Relaxed point defects in WSi2 (I4/mmm)

Each is one defect in a periodic cell, named by the atoms that it adds and removes. Nearby atoms may have rearranged, and its site needn't be the most stable one. Unless it was free, the lattice is the bulk crystal's, which may come from another functional.

Ga in place of one W atom (GaSi40W19), relaxed in r2SCAN:
60
Lattice="3.2117 9.6352 0 9.6352 -3.2117 0 -6.4235 -3.2117 -7.8035" pbc="T T T"
Si 1.539 -4.757 -6.519
Si -1.611 -1.584 -6.501
Si 1.584 -1.611 -6.501
Si 4.818 -1.606 -6.504
Si -4.757 -1.539 -6.519
Si 4.757 1.539 -6.519
Si -1.584 1.611 -6.501
Si 1.611 1.584 -6.501
Si -1.539 4.757 -6.519
Si 1.606 4.818 -6.504
Si -0.014 -3.206 -5.183
Si 3.209 -3.204 -5.2
Si -3.206 0.014 -5.183
Si 0 0 -5.183
Si 3.206 -0.014 -5.183
Si 6.426 -0.007 -5.2
Si 0.014 3.206 -5.183
Si 3.204 3.209 -5.2
Si 6.423 3.212 -5.171
Si 0.007 6.426 -5.2
W -1.609 -1.604 -3.879
W 1.604 -1.609 -3.879
W 4.818 -1.606 -3.902
W -1.604 1.609 -3.879
W 1.609 1.604 -3.879
W 4.814 1.608 -3.924
W 8.027 1.603 -3.924
W 1.606 4.818 -3.902
W 4.82 4.821 -3.924
W 8.033 4.816 -3.924
Si 6.416 -3.215 -2.603
Si 0 0 -2.632
Si 3.219 0.003 -2.603
Si 6.41 0.006 -2.62
Si -0.003 3.219 -2.603
Si 3.217 3.225 -2.62
Si 6.423 3.212 -2.62
Si 9.63 3.198 -2.62
Si 3.215 6.416 -2.603
Si 6.437 6.418 -2.62
Si 4.818 -1.606 -1.3
Si 7.963 -1.545 -1.285
Si 4.812 1.628 -1.303
Si 8.007 1.6 -1.303
Si 1.667 1.673 -1.285
Si 1.606 4.818 -1.3
Si 4.84 4.823 -1.303
Si 8.035 4.796 -1.303
Si 11.18 4.751 -1.285
Si 4.884 7.968 -1.285
Ga 0 0 0
W 3.209 0.005 0
W 6.373 0.02 0
W 9.63 -0.002 0
W 6.423 3.212 0
W 9.615 3.161 0
W 3.232 3.262 0
W 3.217 6.426 0
W 6.474 6.403 0
W 9.638 6.419 0

Ga in place of one Si atom (GaSi39W20), relaxed in r2SCAN:
60
Lattice="3.2117 9.6352 0 9.6352 -3.2117 0 -6.4235 -3.2117 -7.8035" pbc="T T T"
W 0 -3.212 -7.802
W -3.212 0 -7.802
W 3.212 0 -7.802
W 0 3.212 -7.802
Si 1.605 -4.816 -6.518
Si -4.816 -1.605 -6.518
Si -1.608 -1.608 -6.513
Si 1.608 -1.608 -6.513
Si 4.818 -1.606 -6.51
Si -1.608 1.608 -6.513
Si 1.608 1.608 -6.513
Si 4.816 1.605 -6.518
Si -1.605 4.816 -6.518
Si 1.606 4.818 -6.51
Si -0.003 -3.21 -5.192
Si 3.213 -3.228 -5.188
Si -3.21 0.003 -5.192
Si 0 0 -5.194
Si 3.21 -0.003 -5.192
Si 6.422 0.016 -5.188
Si 0.003 3.21 -5.192
Si 3.228 3.213 -5.188
Ga 6.423 3.212 -5.217
Si -0.016 6.422 -5.188
W -1.603 -1.609 -3.905
W 1.609 -1.603 -3.905
W 4.818 -1.606 -3.902
W -1.609 1.603 -3.905
W 1.603 1.609 -3.905
W 4.79 1.581 -3.88
W 8.054 1.579 -3.88
W 1.606 4.818 -3.902
W 4.793 4.845 -3.88
W 8.057 4.843 -3.88
Si 6.422 -3.213 -2.609
Si 0 0 -2.617
Si 3.214 0.001 -2.609
Si 6.422 0 -2.609
Si -0.001 3.214 -2.609
Si 3.211 3.213 -2.609
Si 6.423 3.212 -2.631
Si 9.636 3.211 -2.609
Si 3.213 6.422 -2.609
Si 6.425 6.424 -2.609
Si 4.818 -1.606 -1.289
Si 8.031 -1.605 -1.293
Si 1.606 1.605 -1.293
Si 4.818 1.606 -1.29
Si 8.029 1.606 -1.29
Si 1.606 4.818 -1.289
Si 4.818 4.818 -1.29
Si 8.029 4.817 -1.29
Si 11.241 4.819 -1.293
Si 4.816 8.029 -1.293
W 0 0 -0.044
W 3.214 -0.002 0.001
W 9.638 0.002 0.001
W 6.423 3.212 -0.004
W 3.209 6.422 0.001
W 9.633 6.426 0.001

Ru in place of one W atom (RuSi40W19), relaxed in r2SCAN:
60
Lattice="3.2117 9.6352 0 9.6352 -3.2117 0 -6.4235 -3.2117 -7.8035" pbc="T T T"
Si 1.598 -4.81 -6.513
Si -4.81 -1.598 -6.513
Si -1.606 -1.604 -6.514
Si 1.604 -1.606 -6.514
Si 4.818 -1.606 -6.512
Si -1.604 1.606 -6.514
Si 1.606 1.604 -6.514
Si 4.81 1.598 -6.513
Si -1.598 4.81 -6.513
Si 1.606 4.818 -6.512
Si -0.001 -3.213 -5.188
Si 3.211 -3.214 -5.192
Si -3.213 0.001 -5.188
Si 0 0 -5.195
Si 3.213 -0.001 -5.188
Si 6.424 0.002 -5.192
Si 0.001 3.213 -5.188
Si 3.214 3.211 -5.192
Si 6.423 3.212 -5.183
Si -0.002 6.424 -5.192
W -1.598 -1.6 -3.892
W 1.6 -1.598 -3.892
W 4.818 -1.606 -3.902
W -1.6 1.598 -3.892
W 1.598 1.6 -3.892
W 4.825 1.612 -3.912
W 8.023 1.614 -3.912
W 1.606 4.818 -3.902
W 4.824 4.81 -3.912
W 8.022 4.812 -3.912
Si 6.425 -3.213 -2.611
Si 0 0 -2.621
Si 3.21 0.001 -2.611
Si 6.423 -0.002 -2.616
Si -0.001 3.21 -2.611
Si 3.21 3.213 -2.616
Si 6.423 3.212 -2.608
Si 9.637 3.211 -2.616
Si 3.213 6.425 -2.611
Si 6.424 6.425 -2.616
Si 4.818 -1.606 -1.292
Si 8.021 -1.598 -1.29
Si 1.613 1.614 -1.29
Si 4.818 1.608 -1.289
Si 8.027 1.606 -1.289
Si 1.606 4.818 -1.292
Si 4.82 4.818 -1.289
Si 8.029 4.815 -1.289
Si 11.234 4.809 -1.29
Si 4.826 8.022 -1.29
Ru 0 0 0
W 3.192 0.003 0
W 6.419 -0.002 0
W 9.632 -0.02 0
W 3.21 3.216 0
W 6.423 3.212 0
W 9.637 3.208 0
W 3.215 6.443 0
W 6.428 6.425 0
W 9.655 6.42 0

Ru in place of one Si atom (RuSi39W20), relaxed in r2SCAN:
60
Lattice="3.2117 9.6352 0 9.6352 -3.2117 0 -6.4235 -3.2117 -7.8035" pbc="T T T"
W 0.007 -3.21 -7.8
W -3.21 -0.007 -7.8
W 3.21 0.007 -7.8
W -0.007 3.21 -7.8
Si 1.612 -4.825 -6.496
Si -4.825 -1.612 -6.496
Si -1.606 -1.608 -6.508
Si 1.608 -1.606 -6.508
Si 4.818 -1.606 -6.506
Si -1.608 1.606 -6.508
Si 1.606 1.608 -6.508
Si 4.825 1.612 -6.496
Si -1.612 4.825 -6.496
Si 1.606 4.818 -6.506
Ru 6.423 3.212 -5.38
Si 0.001 -3.217 -5.19
Si 3.212 -3.233 -5.187
Si -3.217 -0.001 -5.19
Si 0 0 -5.196
Si 3.217 0.001 -5.19
Si 6.423 0.021 -5.187
Si -0.001 3.217 -5.19
Si 3.233 3.212 -5.187
Si -0.021 6.423 -5.187
W -1.609 -1.6 -3.899
W 1.6 -1.609 -3.899
W 4.818 -1.606 -3.891
W -1.6 1.609 -3.899
W 1.609 1.6 -3.899
W 4.807 1.59 -3.886
W 8.045 1.596 -3.886
W 1.606 4.818 -3.891
W 4.802 4.828 -3.886
W 8.04 4.833 -3.886
Si 6.423 3.212 -2.679
Si 6.436 -3.197 -2.602
Si 0 0 -2.63
Si 3.199 -0.015 -2.602
Si 6.424 -0.003 -2.607
Si 0.015 3.199 -2.602
Si 3.209 3.212 -2.607
Si 9.638 3.212 -2.607
Si 3.197 6.436 -2.602
Si 6.423 6.426 -2.607
Si 4.818 -1.606 -1.284
Si 8.02 -1.594 -1.287
Si 1.618 1.616 -1.287
Si 4.825 1.607 -1.284
Si 8.028 1.614 -1.284
Si 1.606 4.818 -1.284
Si 4.819 4.81 -1.284
Si 8.022 4.817 -1.284
Si 11.229 4.808 -1.287
Si 4.827 8.018 -1.287
W 0 0 -0.05
W 3.23 -0.003 -0.004
W 9.639 0.019 -0.004
W 6.423 3.212 -0.003
W 3.208 6.405 -0.004
W 9.617 6.427 -0.004

Al in place of one W atom (AlSi40W19), relaxed in r2SCAN:
60
Lattice="3.2117 9.6352 0 9.6352 -3.2117 0 -6.4235 -3.2117 -7.8035" pbc="T T T"
Si 1.561 -4.778 -6.515
Si -4.778 -1.561 -6.515
Si -1.611 -1.588 -6.503
Si 1.588 -1.611 -6.503
Si 4.818 -1.606 -6.506
Si -1.588 1.611 -6.503
Si 1.611 1.588 -6.503
Si 4.778 1.561 -6.515
Si -1.561 4.778 -6.515
Si 1.606 4.818 -6.506
Si -0.006 -3.209 -5.186
Si 3.209 -3.203 -5.194
Si -3.209 0.006 -5.186
Si 0 0 -5.181
Si 3.209 -0.006 -5.186
Si 6.426 -0.009 -5.194
Si 0.006 3.209 -5.186
Si 3.203 3.209 -5.194
Si 6.423 3.212 -5.196
Si 0.009 6.426 -5.194
W -1.608 -1.606 -3.887
W 1.606 -1.608 -3.887
W 4.818 -1.606 -3.902
W -1.606 1.608 -3.887
W 1.608 1.606 -3.887
W 4.815 1.606 -3.916
W 8.029 1.603 -3.916
W 1.606 4.818 -3.902
W 4.818 4.82 -3.916
W 8.032 4.817 -3.916
Si 6.415 -3.214 -2.609
Si 0 0 -2.608
Si 3.221 0.003 -2.609
Si 6.417 0.002 -2.617
Si -0.003 3.221 -2.609
Si 3.214 3.218 -2.617
Si 6.423 3.212 -2.623
Si 9.633 3.205 -2.617
Si 3.214 6.415 -2.609
Si 6.43 6.421 -2.617
Si 4.818 -1.606 -1.298
Si 7.984 -1.566 -1.288
Si 4.813 1.624 -1.3
Si 8.011 1.601 -1.3
Si 1.646 1.651 -1.288
Si 1.606 4.818 -1.298
Si 4.836 4.822 -1.3
Si 8.034 4.8 -1.3
Si 11.201 4.773 -1.288
Si 4.863 7.99 -1.288
Al 0 0 0
W 3.195 0.005 0
W 6.382 0.013 0
W 9.63 -0.017 0
W 6.423 3.212 0
W 9.623 3.17 0
W 3.224 3.253 0
W 3.217 6.44 0
W 6.465 6.411 0
W 9.652 6.418 0

Al in place of one Si atom (AlSi39W20), relaxed in r2SCAN:
60
Lattice="3.2117 9.6352 0 9.6352 -3.2117 0 -6.4235 -3.2117 -7.8035" pbc="T T T"
W 0.002 -3.213 -7.8
W -3.213 -0.002 -7.8
W 3.213 0.002 -7.8
W -0.002 3.213 -7.8
Si 1.611 -4.822 -6.517
Si -4.822 -1.611 -6.517
Si -1.608 -1.609 -6.513
Si 1.609 -1.608 -6.513
Si 4.818 -1.606 -6.51
Si -1.609 1.608 -6.513
Si 1.608 1.609 -6.513
Si 4.822 1.611 -6.517
Si -1.611 4.822 -6.517
Si 1.606 4.818 -6.51
Si -0.003 -3.21 -5.193
Si 3.213 -3.232 -5.189
Si -3.21 0.003 -5.193
Si 0 0 -5.195
Si 3.21 -0.003 -5.193
Si 6.422 0.021 -5.189
Si 0.003 3.21 -5.193
Si 3.232 3.213 -5.189
Al 6.423 3.212 -5.213
Si -0.021 6.422 -5.189
W -1.603 -1.608 -3.905
W 1.608 -1.603 -3.905
W 4.818 -1.606 -3.903
W -1.608 1.603 -3.905
W 1.603 1.608 -3.905
W 4.792 1.582 -3.879
W 8.053 1.58 -3.879
W 1.606 4.818 -3.903
W 4.794 4.843 -3.879
W 8.055 4.842 -3.879
Si 6.422 -3.213 -2.61
Si 0 0 -2.619
Si 3.214 0.001 -2.61
Si 6.422 -0.002 -2.607
Si -0.001 3.214 -2.61
Si 3.21 3.213 -2.607
Si 6.423 3.212 -2.639
Si 9.637 3.211 -2.607
Si 3.213 6.422 -2.61
Si 6.425 6.426 -2.607
Si 4.818 -1.606 -1.289
Si 8.029 -1.604 -1.293
Si 1.608 1.606 -1.293
Si 4.819 1.606 -1.289
Si 8.029 1.608 -1.289
Si 1.606 4.818 -1.289
Si 4.818 4.816 -1.289
Si 8.028 4.817 -1.289
Si 11.239 4.818 -1.293
Si 4.818 8.028 -1.293
W 0 0 -0.037
W 3.216 -0.002 -0.001
W 9.638 0.004 -0.001
W 6.423 3.212 -0.006
W 3.209 6.419 -0.001
W 9.631 6.426 -0.001

Ge in place of one W atom (GeSi40W19), relaxed in r2SCAN:
60
Lattice="3.2117 9.6352 0 9.6352 -3.2117 0 -6.4235 -3.2117 -7.8035" pbc="T T T"
Si 1.538 -4.755 -6.509
Si -1.615 -1.584 -6.503
Si 1.584 -1.615 -6.503
Si 4.818 -1.606 -6.503
Si -4.755 -1.538 -6.509
Si 4.755 1.538 -6.509
Si -1.584 1.615 -6.503
Si 1.615 1.584 -6.503
Si -1.538 4.755 -6.509
Si 1.606 4.818 -6.503
Si -0.014 -3.211 -5.186
Si 3.21 -3.213 -5.197
Si -3.211 0.014 -5.186
Si 0 0 -5.183
Si 3.211 -0.014 -5.186
Si 6.425 0.002 -5.197
Si 0.014 3.211 -5.186
Si 3.213 3.21 -5.197
Si -0.002 6.425 -5.197
Si 6.423 3.212 -5.14
W -1.613 -1.607 -3.889
W 1.607 -1.613 -3.889
W 4.818 -1.606 -3.902
W -1.607 1.613 -3.889
W 1.613 1.607 -3.889
W 4.81 1.605 -3.915
W 8.03 1.598 -3.915
W 1.606 4.818 -3.902
W 4.817 4.825 -3.915
W 8.037 4.819 -3.915
Si 0 0 -2.664
Si 6.425 -3.213 -2.606
Si 3.21 0.002 -2.606
Si 6.41 0 -2.618
Si -0.002 3.21 -2.606
Si 3.212 3.226 -2.618
Si 6.423 3.212 -2.62
Si 9.635 3.198 -2.618
Si 3.213 6.425 -2.606
Si 6.437 6.423 -2.618
Si 4.818 -1.606 -1.3
Si 7.961 -1.544 -1.294
Si 4.809 1.627 -1.301
Si 8.008 1.597 -1.301
Si 1.668 1.674 -1.294
Si 11.179 4.749 -1.294
Si 1.606 4.818 -1.3
Si 4.839 4.827 -1.301
Si 8.038 4.796 -1.301
Si 4.886 7.967 -1.294
Ge 0 0 0
W 3.203 0.004 0
W 6.371 0.02 0
W 9.631 -0.008 0
W 6.423 3.212 0
W 9.615 3.159 0
W 3.232 3.265 0
W 3.216 6.432 0
W 6.476 6.404 0
W 9.644 6.42 0

Sb in place of one W atom (SbSi40W19), relaxed in r2SCAN:
60
Lattice="3.2117 9.6352 0 9.6352 -3.2117 0 -6.4235 -3.2117 -7.8035" pbc="T T T"
Si 1.491 -4.707 -6.488
Si -1.619 -1.581 -6.501
Si 1.581 -1.619 -6.501
Si 4.818 -1.606 -6.503
Si -4.707 -1.491 -6.488
Si 4.707 1.491 -6.488
Si -1.581 1.619 -6.501
Si 1.619 1.581 -6.501
Si -1.491 4.707 -6.488
Si 1.606 4.818 -6.503
Si -0.03 -3.199 -5.178
Si 3.213 -3.215 -5.2
Si -3.199 0.03 -5.178
Si 0 0 -5.195
Si 3.199 -0.03 -5.178
Si 6.422 0.003 -5.2
Si 0.03 3.199 -5.178
Si 3.215 3.213 -5.2
Si -0.003 6.422 -5.2
Si 6.423 3.212 -5.082
W -1.622 -1.611 -3.891
W 1.611 -1.622 -3.891
W 4.818 -1.606 -3.902
W -1.611 1.622 -3.891
W 1.622 1.611 -3.891
W 4.801 1.601 -3.913
W 8.034 1.589 -3.913
W 1.606 4.818 -3.902
W 4.813 4.834 -3.913
W 8.046 4.822 -3.913
Si 0 0 -2.721
Si 6.427 -3.211 -2.603
Si 3.208 -0.001 -2.603
Si 6.394 0.013 -2.625
Si 0.001 3.208 -2.603
Si 3.224 3.241 -2.625
Si 6.423 3.212 -2.609
Si 9.623 3.182 -2.625
Si 3.211 6.427 -2.603
Si 6.453 6.411 -2.625
Si 4.818 -1.606 -1.3
Si 7.914 -1.496 -1.316
Si 4.804 1.63 -1.303
Si 8.005 1.592 -1.303
Si 1.716 1.721 -1.316
Si 11.131 4.703 -1.316
Si 1.606 4.818 -1.3
Si 4.842 4.831 -1.303
Si 8.043 4.793 -1.303
Si 4.933 7.919 -1.316
Sb 0 0 0
W 3.208 0.002 0
W 6.357 0.028 0
W 9.634 -0.004 0
W 9.608 3.145 0
W 6.423 3.212 0
W 3.239 3.278 0
W 3.213 6.427 0
W 6.49 6.396 0
W 9.639 6.422 0

Sb in place of one Si atom (SbSi39W20), relaxed in r2SCAN:
60
Lattice="3.2117 9.6352 0 9.6352 -3.2117 0 -6.4235 -3.2117 -7.8035" pbc="T T T"
W -3.214 -3.215 -7.799
W 3.215 -3.214 -7.799
W 0 0 -7.799
W -3.215 3.214 -7.799
W 3.214 3.215 -7.799
Si 1.54 -4.75 -6.554
Si -4.75 -1.54 -6.554
Si 4.75 1.54 -6.554
Si -1.54 4.75 -6.554
Si -1.605 -1.603 -6.514
Si 1.603 -1.605 -6.514
Si 4.818 -1.606 -6.515
Si -1.603 1.605 -6.514
Si 1.605 1.603 -6.514
Si 1.606 4.818 -6.515
Si -0.015 -3.199 -5.184
Si 3.212 -3.195 -5.183
Si -3.199 0.015 -5.184
Si 0 0 -5.188
Si 3.199 -0.015 -5.184
Si 6.423 -0.017 -5.183
Si 0.015 3.199 -5.184
Si 3.195 3.212 -5.183
Sb 6.423 3.212 -5.225
Si 0.017 6.423 -5.183
W -1.608 -1.605 -3.902
W 1.605 -1.608 -3.902
W 4.818 -1.606 -3.9
W -1.605 1.608 -3.902
W 1.608 1.605 -3.902
W 4.784 1.575 -3.875
W 8.061 1.572 -3.875
W 1.606 4.818 -3.9
W 8.063 4.849 -3.875
W 4.786 4.852 -3.875
Si 6.433 -3.199 -2.605
Si 0 0 -2.627
Si 3.203 -0.013 -2.605
Si 6.421 -0.006 -2.609
Si 0.013 3.203 -2.605
Si 3.206 3.214 -2.609
Si 9.641 3.209 -2.609
Si 3.199 6.433 -2.605
Si 6.426 6.429 -2.609
Si 6.423 3.212 -2.539
Si 4.818 -1.606 -1.288
Si 8.033 -1.604 -1.299
Si 1.607 1.602 -1.299
Si 4.804 1.604 -1.284
Si 8.031 1.593 -1.284
Si 1.606 4.818 -1.288
Si 4.816 4.831 -1.284
Si 8.043 4.819 -1.284
Si 11.24 4.821 -1.299
Si 4.814 8.028 -1.299
W 0 0 -0.065
W 6.411 0.008 -0.005
W 3.22 3.224 -0.005
W 9.627 3.199 -0.005
W 6.436 6.416 -0.005

Mo in place of one W atom (MoSi40W19), relaxed in r2SCAN:
60
Lattice="3.2117 9.6352 0 9.6352 -3.2117 0 -6.4235 -3.2117 -7.8035" pbc="T T T"
Si 1.608 -4.82 -6.518
Si -4.82 -1.608 -6.518
Si -1.606 -1.605 -6.516
Si 1.605 -1.606 -6.516
Si 4.818 -1.606 -6.516
Si -1.605 1.606 -6.516
Si 1.606 1.605 -6.516
Si 4.82 1.608 -6.518
Si -1.608 4.82 -6.518
Si 1.606 4.818 -6.516
Si 0.001 -3.213 -5.189
Si 3.212 -3.213 -5.188
Si -3.213 -0.001 -5.189
Si 0 0 -5.189
Si 3.213 0.001 -5.189
Si 6.423 0.001 -5.188
Si -0.001 3.213 -5.189
Si 3.213 3.212 -5.188
Si 6.423 3.212 -5.19
Si -0.001 6.423 -5.188
W -1.605 -1.605 -3.901
W 1.605 -1.605 -3.901
W 4.818 -1.606 -3.902
W -1.605 1.605 -3.901
W 1.605 1.605 -3.901
W 4.818 1.606 -3.902
W 8.029 1.606 -3.902
W 1.606 4.818 -3.902
W 4.818 4.817 -3.902
W 8.029 4.817 -3.902
Si 6.424 -3.212 -2.615
Si 0 0 -2.614
Si 3.211 0 -2.615
Si 6.424 -0.002 -2.614
Si 0 3.211 -2.615
Si 3.21 3.211 -2.614
Si 6.423 3.212 -2.615
Si 9.637 3.213 -2.614
Si 3.212 6.424 -2.615
Si 6.423 6.425 -2.614
Si 4.818 -1.606 -1.287
Si 8.031 -1.608 -1.286
Si 1.604 1.604 -1.286
Si 4.817 1.606 -1.287
Si 8.029 1.605 -1.287
Si 1.606 4.818 -1.287
Si 4.818 4.818 -1.287
Si 8.03 4.817 -1.287
Si 11.243 4.819 -1.286
Si 4.816 8.031 -1.286
Mo 0 0 0
W 3.21 0 0
W 6.422 0 0
W 9.635 -0.002 0
W 3.212 3.213 0
W 6.423 3.212 0
W 9.635 3.21 0
W 3.212 6.426 0
W 6.425 6.423 0
W 9.637 6.423 0

Mo in place of one Si atom (MoSi39W20, net moment 1.2 μB), relaxed in r2SCAN:
60
Lattice="3.2117 9.6352 0 9.6352 -3.2117 0 -6.4235 -3.2117 -7.8035" pbc="T T T"
W 0 -3.207 -7.799
W -3.207 0 -7.799
W 3.207 0 -7.799
W 0 3.207 -7.799
Si 1.577 -4.79 -6.534
Si -4.79 -1.577 -6.534
Si -1.605 -1.604 -6.509
Si 1.604 -1.605 -6.509
Si 4.818 -1.606 -6.51
Si -1.604 1.605 -6.509
Si 1.605 1.604 -6.509
Si 4.79 1.577 -6.534
Si -1.577 4.79 -6.534
Si 1.606 4.818 -6.51
Mo 6.423 3.212 -5.251
Si -0.01 -3.207 -5.191
Si 3.212 -3.234 -5.193
Si -3.207 0.01 -5.191
Si 0 0 -5.191
Si 3.207 -0.01 -5.191
Si 6.424 0.022 -5.193
Si 0.01 3.207 -5.191
Si 3.234 3.212 -5.193
Si -0.022 6.424 -5.193
W -1.612 -1.6 -3.902
W 1.6 -1.612 -3.902
W 4.818 -1.606 -3.899
W -1.6 1.612 -3.902
W 1.612 1.6 -3.902
W 4.8 1.584 -3.879
W 8.051 1.588 -3.879
W 1.606 4.818 -3.899
W 4.796 4.835 -3.879
W 8.047 4.839 -3.879
Si 6.437 -3.193 -2.61
Si 0 0 -2.628
Si 3.199 -0.018 -2.61
Si 6.423 -0.011 -2.605
Si 0.018 3.199 -2.61
Si 3.201 3.213 -2.605
Si 6.423 3.212 -2.603
Si 9.646 3.211 -2.605
Si 3.193 6.437 -2.61
Si 6.424 6.434 -2.605
Si 4.818 -1.606 -1.287
Si 8.024 -1.597 -1.294
Si 1.615 1.611 -1.294
Si 4.816 1.606 -1.28
Si 8.029 1.604 -1.28
Si 1.606 4.818 -1.287
Si 4.818 4.819 -1.28
Si 8.031 4.817 -1.28
Si 11.232 4.812 -1.294
Si 4.823 8.02 -1.294
W 0 0 -0.016
W 3.229 -0.003 -0.007
W 9.638 0.017 -0.007
W 6.423 3.212 -0.006
W 3.209 6.406 -0.007
W 9.618 6.426 -0.007

Cr in place of one W atom (CrSi40W19), relaxed in r2SCAN:
60
Lattice="3.2117 9.6352 0 9.6352 -3.2117 0 -6.4235 -3.2117 -7.8035" pbc="T T T"
Si 1.635 -4.848 -6.535
Si -4.848 -1.635 -6.535
Si -1.605 -1.606 -6.515
Si 1.606 -1.605 -6.515
Si 4.818 -1.606 -6.516
Si -1.606 1.605 -6.515
Si 1.605 1.606 -6.515
Si 4.848 1.635 -6.535
Si -1.635 4.848 -6.535
Si 1.606 4.818 -6.516
Si 0.008 -3.219 -5.193
Si 3.21 -3.211 -5.189
Si -3.219 -0.008 -5.193
Si 0 0 -5.184
Si 3.219 0.008 -5.193
Si 6.425 -0.001 -5.189
Si -0.008 3.219 -5.193
Si 3.211 3.21 -5.189
Si 6.423 3.212 -5.219
Si 0.001 6.425 -5.189
W -1.601 -1.603 -3.896
W 1.603 -1.601 -3.896
W 4.818 -1.606 -3.902
W -1.603 1.601 -3.896
W 1.601 1.603 -3.896
W 4.823 1.608 -3.907
W 8.027 1.611 -3.907
W 1.606 4.818 -3.902
W 4.82 4.813 -3.907
W 8.024 4.815 -3.907
Si 6.422 -3.213 -2.615
Si 0 0 -2.584
Si 3.213 0.002 -2.615
Si 6.431 -0.007 -2.611
Si -0.002 3.213 -2.615
Si 3.205 3.204 -2.611
Si 6.423 3.212 -2.62
Si 9.642 3.219 -2.611
Si 3.213 6.422 -2.615
Si 6.416 6.431 -2.611
Si 4.818 -1.606 -1.288
Si 8.059 -1.636 -1.269
Si 1.576 1.577 -1.269
Si 4.818 1.606 -1.288
Si 8.029 1.607 -1.288
Si 1.606 4.818 -1.288
Si 4.818 4.817 -1.288
Si 8.029 4.817 -1.288
Si 11.271 4.847 -1.269
Si 4.788 8.06 -1.269
Cr 0 0 0
W 3.203 0.001 0
W 6.423 -0.002 0
W 9.634 -0.009 0
W 3.21 3.213 0
W 6.423 3.212 0
W 9.637 3.211 0
W 3.213 6.432 0
W 6.424 6.426 0
W 9.644 6.422 0

Cr in place of one Si atom (CrSi39W20, net moment 2.6 μB), relaxed in r2SCAN:
60
Lattice="3.2117 9.6352 0 9.6352 -3.2117 0 -6.4235 -3.2117 -7.8035" pbc="T T T"
W 0.006 -3.212 -7.798
W -3.212 -0.006 -7.798
W 3.212 0.006 -7.798
W -0.006 3.212 -7.798
Si 1.621 -4.833 -6.51
Si -4.833 -1.621 -6.51
Si -1.608 -1.609 -6.51
Si 1.609 -1.608 -6.51
Si 4.818 -1.606 -6.508
Si -1.609 1.608 -6.51
Si 1.608 1.609 -6.51
Si 4.833 1.621 -6.51
Si -1.621 4.833 -6.51
Si 1.606 4.818 -6.508
Cr 6.423 3.212 -5.264
Si -0.001 -3.214 -5.193
Si 3.213 -3.244 -5.19
Si -3.214 0.001 -5.193
Si 0 0 -5.195
Si 3.214 -0.001 -5.193
Si 6.423 0.032 -5.19
Si 0.001 3.214 -5.193
Si 3.244 3.213 -5.19
Si -0.032 6.423 -5.19
W -1.608 -1.604 -3.903
W 1.604 -1.608 -3.903
W 4.818 -1.606 -3.9
W -1.604 1.608 -3.903
W 1.608 1.604 -3.903
W 4.796 1.581 -3.877
W 8.054 1.584 -3.877
W 1.606 4.818 -3.9
W 4.793 4.84 -3.877
W 8.051 4.842 -3.877
Si 6.423 3.212 -2.665
Si 6.43 -3.203 -2.608
Si 0 0 -2.621
Si 3.205 -0.008 -2.608
Si 6.423 -0.003 -2.605
Si 0.008 3.205 -2.608
Si 3.208 3.212 -2.605
Si 9.639 3.211 -2.605
Si 3.203 6.43 -2.608
Si 6.424 6.427 -2.605
Si 4.818 -1.606 -1.287
Si 8.024 -1.598 -1.292
Si 1.614 1.611 -1.292
Si 4.823 1.607 -1.286
Si 8.028 1.612 -1.286
Si 1.606 4.818 -1.287
Si 4.819 4.812 -1.286
Si 8.024 4.817 -1.286
Si 11.233 4.812 -1.292
Si 4.823 8.022 -1.292
W 0 0 -0.044
W 3.226 -0.003 -0.006
W 9.638 0.014 -0.006
W 6.423 3.212 -0.008
W 3.209 6.41 -0.006
W 9.621 6.426 -0.006

Sn in place of one W atom (Si40SnW19), relaxed in r2SCAN:
60
Lattice="3.2117 9.6352 0 9.6352 -3.2117 0 -6.4235 -3.2117 -7.8035" pbc="T T T"
Si 1.491 -4.709 -6.497
Si -1.616 -1.58 -6.498
Si 1.58 -1.616 -6.498
Si 4.818 -1.606 -6.504
Si -4.709 -1.491 -6.497
Si 4.709 1.491 -6.497
Si -1.58 1.616 -6.498
Si 1.616 1.58 -6.498
Si -1.491 4.709 -6.497
Si 1.606 4.818 -6.504
Si -0.029 -3.195 -5.176
Si 3.211 -3.207 -5.204
Si -3.195 0.029 -5.176
Si 0 0 -5.195
Si 3.195 -0.029 -5.176
Si 6.424 -0.004 -5.204
Si 0.029 3.195 -5.176
Si 3.207 3.211 -5.204
Si 0.004 6.424 -5.204
Si 6.423 3.212 -5.104
W -1.617 -1.607 -3.882
W 1.607 -1.617 -3.882
W 4.818 -1.606 -3.902
W -1.607 1.617 -3.882
W 1.617 1.607 -3.882
W 4.806 1.604 -3.922
W 8.031 1.595 -3.922
W 1.606 4.818 -3.902
W 4.816 4.829 -3.922
W 8.041 4.819 -3.922
Si 0 0 -2.7
Si 6.419 -3.213 -2.6
Si 3.216 0.001 -2.6
Si 6.395 0.017 -2.627
Si -0.001 3.216 -2.6
Si 3.229 3.24 -2.627
Si 6.423 3.212 -2.608
Si 9.618 3.183 -2.627
Si 3.213 6.419 -2.6
Si 6.452 6.406 -2.627
Si 4.818 -1.606 -1.3
Si 7.914 -1.497 -1.307
Si 4.807 1.632 -1.305
Si 8.004 1.596 -1.305
Si 1.715 1.721 -1.307
Si 11.132 4.703 -1.307
Si 1.606 4.818 -1.3
Si 4.843 4.828 -1.305
Si 8.04 4.792 -1.305
Si 4.933 7.92 -1.307
Sn 0 0 0
W 3.215 0.005 0
W 6.36 0.029 0
W 9.63 0.004 0
W 9.606 3.148 0
W 6.423 3.212 0
W 3.241 3.276 0
W 3.217 6.42 0
W 6.487 6.395 0
W 9.632 6.419 0
